Relaxed crystal structures

LaZnGe2 (P21/m), relaxed in r2SCAN:
{"group": "P2_1/m", "cell": {"a": 4.461, "b": 4.575, "c": 8.745, "beta": 104.67}, "sites": [["La", "2e", 0.1044, 0.25, 0.209], ["Zn", "2e", 0.3211, 0.25, 0.6467], ["Ge", "2e", 0.4808, 0.25, 0.9356], ["Ge", "2e", 0.7483, 0.25, 0.4981]]}

LaRuGe2 (P21/m), relaxed in r2SCAN:
{"group": "P2_1/m", "cell": {"a": 4.565, "b": 4.387, "c": 8.55, "beta": 103.83}, "sites": [["La", "2e", 0.1094, 0.25, 0.2069], ["Ru", "2e", 0.381, 0.25, 0.6125], ["Ge", "2e", 0.4494, 0.25, 0.9052], ["Ge", "2e", 0.8178, 0.25, 0.5011]]}
